Relaxed surfaces of Pt8Ag14F (P2/m)

Miller indices refer to the conventional cell with roughly a = 9.6 Å, b = 2.8 Å, c = 26.9 Å, beta = 93.5°. A slab's termination, or an adsorbate's site, needn't be the most stable one. Unless it was free, the lattice is the bulk crystal's, which may come from another functional.

A (001) slab (56 Ag, 4 F and 32 Pt atoms), relaxed in RPBE:
92
Lattice="5.741 0 0 0 9.9476 0 0 0 42.1762" pbc="T T F"
F 4.306 4.224 7.403
F 1.435 7.435 7.437
Ag 0.016 3.278 9.023
Ag 2.855 3.278 9.023
Ag 2.901 8.337 9.038
Ag 5.711 8.337 9.038
Ag 1.435 0.839 9.079
Ag 4.306 0.835 9.058
Ag 1.435 5.759 9.054
Ag 4.306 5.835 9.087
Pt 0 1.675 11.439
Pt 2.87 1.675 11.439
Pt 4.306 4.149 11.446
Pt 1.435 4.158 11.41
Pt 0.002 6.64 11.439
Pt 2.869 6.64 11.439
Pt 1.435 9.117 11.445
Pt 4.306 9.113 11.421
Ag 2.873 0.008 13.828
Ag 5.739 0.008 13.828
Ag 1.435 2.495 13.838
Ag 4.306 2.492 13.84
Ag 0.003 4.978 13.835
Ag 2.868 4.978 13.835
Ag 1.435 7.467 13.841
Ag 4.306 7.47 13.84
Ag 1.435 0.832 16.294
Ag 4.306 0.835 16.295
Ag 2.871 3.32 16.296
Ag 5.74 3.32 16.296
Ag 1.435 5.806 16.293
Ag 4.306 5.808 16.293
Ag 0.001 8.296 16.295
Ag 2.87 8.296 16.295
Pt 2.872 1.661 18.696
Pt 5.74 1.661 18.696
Pt 1.435 4.149 18.693
Pt 4.306 4.148 18.697
Pt 0.001 6.634 18.694
Pt 2.869 6.634 18.694
Pt 1.435 9.121 18.697
Pt 4.306 9.123 18.693
Ag 0 0 21.088
Ag 2.871 0 21.088
Ag 1.435 2.487 21.087
Ag 4.306 2.487 21.091
Ag 0.001 4.974 21.088
Ag 2.87 4.974 21.088
Ag 1.435 7.46 21.09
Ag 4.306 7.461 21.085
Pt 1.435 0.827 23.479
Pt 4.306 0.825 23.483
Pt 0.001 3.313 23.482
Pt 2.869 3.313 23.482
Pt 1.435 5.798 23.483
Pt 4.306 5.799 23.479
Pt 2.872 8.287 23.48
Pt 5.74 8.287 23.48
Ag 0.001 1.652 25.881
Ag 2.87 1.652 25.881
Ag 1.435 4.141 25.883
Ag 4.306 4.14 25.883
Ag 2.871 6.628 25.88
Ag 5.74 6.628 25.88
Ag 1.435 9.116 25.882
Ag 4.306 9.113 25.881
Ag 1.435 2.481 28.335
Ag 4.306 2.478 28.336
Ag 0.003 4.97 28.341
Ag 2.868 4.97 28.341
Ag 1.435 7.452 28.338
Ag 4.306 7.456 28.336
Ag 2.873 9.94 28.348
Ag 5.739 9.94 28.348
Pt 1.435 0.83 30.731
Pt 0.002 3.308 30.737
Pt 2.869 3.308 30.737
Pt 4.306 5.799 30.73
Pt 0 8.273 30.737
Pt 2.87 8.273 30.737
Pt 4.306 0.834 30.755
Pt 1.435 5.79 30.766
Ag 2.901 1.611 33.139
Ag 5.711 1.611 33.139
Ag 4.306 4.112 33.089
Ag 1.435 4.189 33.122
Ag 1.435 9.109 33.097
Ag 4.306 9.112 33.119
Ag 0.016 6.669 33.154
Ag 2.855 6.669 33.154
F 1.435 2.513 34.739
F 4.306 5.723 34.774

A (001) slab with O added as an adsorbate (56 Ag, 4 F, 1 O and 32 Pt atoms), relaxed in RPBE with the first 82 atoms held:
93
Lattice="5.741 0 0 0 9.9476 0 0 0 42.1762" pbc="T T F"
F 4.306 4.224 6.153
F 1.435 7.435 6.187
Ag 1.435 0.839 7.829
Ag 4.306 0.835 7.808
Ag 0.016 3.278 7.773
Ag 2.855 3.278 7.773
Ag 1.435 5.759 7.804
Ag 4.306 5.835 7.837
Ag 2.901 8.337 7.788
Ag 5.711 8.337 7.788
Pt 0 1.675 10.189
Pt 2.87 1.675 10.189
Pt 4.306 4.149 10.196
Pt 1.435 4.158 10.16
Pt 0.002 6.64 10.189
Pt 2.869 6.64 10.189
Pt 1.435 9.117 10.195
Pt 4.306 9.113 10.171
Ag 2.873 0.008 12.578
Ag 5.739 0.008 12.578
Ag 1.435 2.495 12.588
Ag 4.306 2.492 12.59
Ag 0.003 4.978 12.585
Ag 2.868 4.978 12.585
Ag 1.435 7.467 12.591
Ag 4.306 7.47 12.59
Ag 1.435 0.832 15.044
Ag 4.306 0.835 15.045
Ag 2.871 3.32 15.046
Ag 5.74 3.32 15.046
Ag 1.435 5.806 15.043
Ag 4.306 5.808 15.043
Ag 0.001 8.296 15.045
Ag 2.87 8.296 15.045
Pt 2.872 1.661 17.446
Pt 5.74 1.661 17.446
Pt 1.435 4.149 17.443
Pt 4.306 4.148 17.447
Pt 0.001 6.634 17.444
Pt 2.869 6.634 17.444
Pt 1.435 9.121 17.447
Pt 4.306 9.123 17.443
Ag 0 0 19.838
Ag 2.871 0 19.838
Ag 1.435 2.487 19.837
Ag 4.306 2.487 19.841
Ag 0.001 4.974 19.838
Ag 2.87 4.974 19.838
Ag 1.435 7.46 19.84
Ag 4.306 7.461 19.835
Pt 1.435 0.827 22.229
Pt 4.306 0.825 22.233
Pt 0.001 3.313 22.232
Pt 2.869 3.313 22.232
Pt 1.435 5.798 22.233
Pt 4.306 5.799 22.229
Pt 2.872 8.287 22.23
Pt 5.74 8.287 22.23
Ag 0.001 1.652 24.631
Ag 2.87 1.652 24.631
Ag 1.435 4.141 24.633
Ag 4.306 4.14 24.633
Ag 2.871 6.628 24.63
Ag 5.74 6.628 24.63
Ag 1.435 9.116 24.632
Ag 4.306 9.113 24.631
Ag 1.435 2.481 27.085
Ag 4.306 2.478 27.086
Ag 0.003 4.97 27.091
Ag 2.868 4.97 27.091
Ag 1.435 7.452 27.088
Ag 4.306 7.456 27.086
Ag 2.873 9.94 27.098
Ag 5.739 9.94 27.098
Pt 1.435 0.83 29.481
Pt 4.306 0.834 29.505
Pt 0.002 3.308 29.487
Pt 2.869 3.308 29.487
Pt 1.435 5.79 29.516
Pt 4.306 5.799 29.48
Pt 0 8.273 29.487
Pt 2.87 8.273 29.487
Ag 5.721 1.647 31.946
Ag 2.884 1.673 31.869
Ag 1.445 4.145 31.894
Ag 4.259 4.155 31.858
Ag 0.023 6.602 31.908
Ag 2.834 6.601 31.895
Ag 1.418 9.066 31.865
Ag 4.298 9.151 31.879
O 4.284 7.463 33.212
F 1.625 0.717 33.5
F 5.7 3.548 33.52

A (001) slab (56 Ag, 4 F and 32 Pt atoms), relaxed in RPBE with the first 82 atoms held:
92
Lattice="5.741 0 0 0 9.9476 0 0 0 42.1762" pbc="T T F"
F 4.306 4.224 6.153
F 1.435 7.435 6.187
Ag 1.435 0.839 7.829
Ag 4.306 0.835 7.808
Ag 0.016 3.278 7.773
Ag 2.855 3.278 7.773
Ag 1.435 5.759 7.804
Ag 4.306 5.835 7.837
Ag 2.901 8.337 7.788
Ag 5.711 8.337 7.788
Pt 0 1.675 10.189
Pt 2.87 1.675 10.189
Pt 4.306 4.149 10.196
Pt 1.435 4.158 10.16
Pt 0.002 6.64 10.189
Pt 2.869 6.64 10.189
Pt 1.435 9.117 10.195
Pt 4.306 9.113 10.171
Ag 2.873 0.008 12.578
Ag 5.739 0.008 12.578
Ag 1.435 2.495 12.588
Ag 4.306 2.492 12.59
Ag 0.003 4.978 12.585
Ag 2.868 4.978 12.585
Ag 1.435 7.467 12.591
Ag 4.306 7.47 12.59
Ag 1.435 0.832 15.044
Ag 4.306 0.835 15.045
Ag 2.871 3.32 15.046
Ag 5.74 3.32 15.046
Ag 1.435 5.806 15.043
Ag 4.306 5.808 15.043
Ag 0.001 8.296 15.045
Ag 2.87 8.296 15.045
Pt 2.872 1.661 17.446
Pt 5.74 1.661 17.446
Pt 1.435 4.149 17.443
Pt 4.306 4.148 17.447
Pt 0.001 6.634 17.444
Pt 2.869 6.634 17.444
Pt 1.435 9.121 17.447
Pt 4.306 9.123 17.443
Ag 0 0 19.838
Ag 2.871 0 19.838
Ag 1.435 2.487 19.837
Ag 4.306 2.487 19.841
Ag 0.001 4.974 19.838
Ag 2.87 4.974 19.838
Ag 1.435 7.46 19.84
Ag 4.306 7.461 19.835
Pt 1.435 0.827 22.229
Pt 4.306 0.825 22.233
Pt 0.001 3.313 22.232
Pt 2.869 3.313 22.232
Pt 1.435 5.798 22.233
Pt 4.306 5.799 22.229
Pt 2.872 8.287 22.23
Pt 5.74 8.287 22.23
Ag 0.001 1.652 24.631
Ag 2.87 1.652 24.631
Ag 1.435 4.141 24.633
Ag 4.306 4.14 24.633
Ag 2.871 6.628 24.63
Ag 5.74 6.628 24.63
Ag 1.435 9.116 24.632
Ag 4.306 9.113 24.631
Ag 1.435 2.481 27.085
Ag 4.306 2.478 27.086
Ag 0.003 4.97 27.091
Ag 2.868 4.97 27.091
Ag 1.435 7.452 27.088
Ag 4.306 7.456 27.086
Ag 2.873 9.94 27.098
Ag 5.739 9.94 27.098
Pt 1.435 0.83 29.481
Pt 4.306 0.834 29.505
Pt 0.002 3.308 29.487
Pt 2.869 3.308 29.487
Pt 1.435 5.79 29.516
Pt 4.306 5.799 29.48
Pt 0 8.273 29.487
Pt 2.87 8.273 29.487
Ag 4.361 4.116 31.838
Ag 2.91 1.608 31.879
Ag 5.709 1.602 31.878
Ag 1.436 4.159 31.944
Ag 0.005 6.644 31.866
Ag 2.876 6.695 31.891
Ag 1.432 9.102 31.859
Ag 4.316 9.097 31.881
F 1.426 2.261 33.511
F 3.128 5.082 33.51

A (001) slab with O2H added as an adsorbate (56 Ag, 4 F, 1 H, 2 O and 32 Pt atoms), relaxed in RPBE with the first 82 atoms held:
95
Lattice="5.741 0 0 0 9.9476 0 0 0 42.1762" pbc="T T F"
F 4.306 4.224 6.153
F 1.435 7.435 6.187
Ag 1.435 0.839 7.829
Ag 4.306 0.835 7.808
Ag 0.016 3.278 7.773
Ag 2.855 3.278 7.773
Ag 1.435 5.759 7.804
Ag 4.306 5.835 7.837
Ag 2.901 8.337 7.788
Ag 5.711 8.337 7.788
Pt 0 1.675 10.189
Pt 2.87 1.675 10.189
Pt 4.306 4.149 10.196
Pt 1.435 4.158 10.16
Pt 0.002 6.64 10.189
Pt 2.869 6.64 10.189
Pt 1.435 9.117 10.195
Pt 4.306 9.113 10.171
Ag 2.873 0.008 12.578
Ag 5.739 0.008 12.578
Ag 1.435 2.495 12.588
Ag 4.306 2.492 12.59
Ag 0.003 4.978 12.585
Ag 2.868 4.978 12.585
Ag 1.435 7.467 12.591
Ag 4.306 7.47 12.59
Ag 1.435 0.832 15.044
Ag 4.306 0.835 15.045
Ag 2.871 3.32 15.046
Ag 5.74 3.32 15.046
Ag 1.435 5.806 15.043
Ag 4.306 5.808 15.043
Ag 0.001 8.296 15.045
Ag 2.87 8.296 15.045
Pt 2.872 1.661 17.446
Pt 5.74 1.661 17.446
Pt 1.435 4.149 17.443
Pt 4.306 4.148 17.447
Pt 0.001 6.634 17.444
Pt 2.869 6.634 17.444
Pt 1.435 9.121 17.447
Pt 4.306 9.123 17.443
Ag 0 0 19.838
Ag 2.871 0 19.838
Ag 1.435 2.487 19.837
Ag 4.306 2.487 19.841
Ag 0.001 4.974 19.838
Ag 2.87 4.974 19.838
Ag 1.435 7.46 19.84
Ag 4.306 7.461 19.835
Pt 1.435 0.827 22.229
Pt 4.306 0.825 22.233
Pt 0.001 3.313 22.232
Pt 2.869 3.313 22.232
Pt 1.435 5.798 22.233
Pt 4.306 5.799 22.229
Pt 2.872 8.287 22.23
Pt 5.74 8.287 22.23
Ag 0.001 1.652 24.631
Ag 2.87 1.652 24.631
Ag 1.435 4.141 24.633
Ag 4.306 4.14 24.633
Ag 2.871 6.628 24.63
Ag 5.74 6.628 24.63
Ag 1.435 9.116 24.632
Ag 4.306 9.113 24.631
Ag 1.435 2.481 27.085
Ag 4.306 2.478 27.086
Ag 0.003 4.97 27.091
Ag 2.868 4.97 27.091
Ag 1.435 7.452 27.088
Ag 4.306 7.456 27.086
Ag 2.873 9.94 27.098
Ag 5.739 9.94 27.098
Pt 1.435 0.83 29.481
Pt 4.306 0.834 29.505
Pt 0.002 3.308 29.487
Pt 2.869 3.308 29.487
Pt 1.435 5.79 29.516
Pt 4.306 5.799 29.48
Pt 0 8.273 29.487
Pt 2.87 8.273 29.487
Ag 5.726 1.676 31.841
Ag 2.895 1.644 31.869
Ag 1.391 4.162 31.898
Ag 4.282 4.177 31.876
Ag 0.018 6.618 31.893
Ag 2.818 6.623 31.884
Ag 1.436 9.115 31.881
Ag 4.307 9.152 31.865
F 4.272 7.486 33.488
F 1.155 0.891 33.62
O 3.505 3.008 33.696
O 2.164 3.46 34.128
H 1.737 2.58 34.295

A (001) slab (56 Ag, 4 F and 32 Pt atoms), relaxed in RPBE with the first 82 atoms held:
92
Lattice="5.741 0 0 0 9.9476 0 0 0 42.1762" pbc="T T F"
F 4.306 4.224 6.153
F 1.435 7.435 6.187
Ag 1.435 0.839 7.829
Ag 4.306 0.835 7.808
Ag 0.016 3.278 7.773
Ag 2.855 3.278 7.773
Ag 1.435 5.759 7.804
Ag 4.306 5.835 7.837
Ag 2.901 8.337 7.788
Ag 5.711 8.337 7.788
Pt 0 1.675 10.189
Pt 2.87 1.675 10.189
Pt 4.306 4.149 10.196
Pt 1.435 4.158 10.16
Pt 0.002 6.64 10.189
Pt 2.869 6.64 10.189
Pt 1.435 9.117 10.195
Pt 4.306 9.113 10.171
Ag 2.873 0.008 12.578
Ag 5.739 0.008 12.578
Ag 1.435 2.495 12.588
Ag 4.306 2.492 12.59
Ag 0.003 4.978 12.585
Ag 2.868 4.978 12.585
Ag 1.435 7.467 12.591
Ag 4.306 7.47 12.59
Ag 1.435 0.832 15.044
Ag 4.306 0.835 15.045
Ag 2.871 3.32 15.046
Ag 5.74 3.32 15.046
Ag 1.435 5.806 15.043
Ag 4.306 5.808 15.043
Ag 0.001 8.296 15.045
Ag 2.87 8.296 15.045
Pt 2.872 1.661 17.446
Pt 5.74 1.661 17.446
Pt 1.435 4.149 17.443
Pt 4.306 4.148 17.447
Pt 0.001 6.634 17.444
Pt 2.869 6.634 17.444
Pt 1.435 9.121 17.447
Pt 4.306 9.123 17.443
Ag 0 0 19.838
Ag 2.871 0 19.838
Ag 1.435 2.487 19.837
Ag 4.306 2.487 19.841
Ag 0.001 4.974 19.838
Ag 2.87 4.974 19.838
Ag 1.435 7.46 19.84
Ag 4.306 7.461 19.835
Pt 1.435 0.827 22.229
Pt 4.306 0.825 22.233
Pt 0.001 3.313 22.232
Pt 2.869 3.313 22.232
Pt 1.435 5.798 22.233
Pt 4.306 5.799 22.229
Pt 2.872 8.287 22.23
Pt 5.74 8.287 22.23
Ag 0.001 1.652 24.631
Ag 2.87 1.652 24.631
Ag 1.435 4.141 24.633
Ag 4.306 4.14 24.633
Ag 2.871 6.628 24.63
Ag 5.74 6.628 24.63
Ag 1.435 9.116 24.632
Ag 4.306 9.113 24.631
Ag 1.435 2.481 27.085
Ag 4.306 2.478 27.086
Ag 0.003 4.97 27.091
Ag 2.868 4.97 27.091
Ag 1.435 7.452 27.088
Ag 4.306 7.456 27.086
Ag 2.873 9.94 27.098
Ag 5.739 9.94 27.098
Pt 1.435 0.83 29.481
Pt 4.306 0.834 29.505
Pt 0.002 3.308 29.487
Pt 2.869 3.308 29.487
Pt 1.435 5.79 29.516
Pt 4.306 5.799 29.48
Pt 0 8.273 29.487
Pt 2.87 8.273 29.487
Ag 1.433 9.085 31.843
Ag 2.885 1.697 31.909
Ag 5.724 1.697 31.907
Ag 1.434 4.138 31.887
Ag 4.304 4.136 31.853
Ag 0.03 6.585 31.899
Ag 2.838 6.585 31.898
Ag 4.304 9.171 31.861
F 1.431 0.749 33.526
F 4.303 7.511 33.484
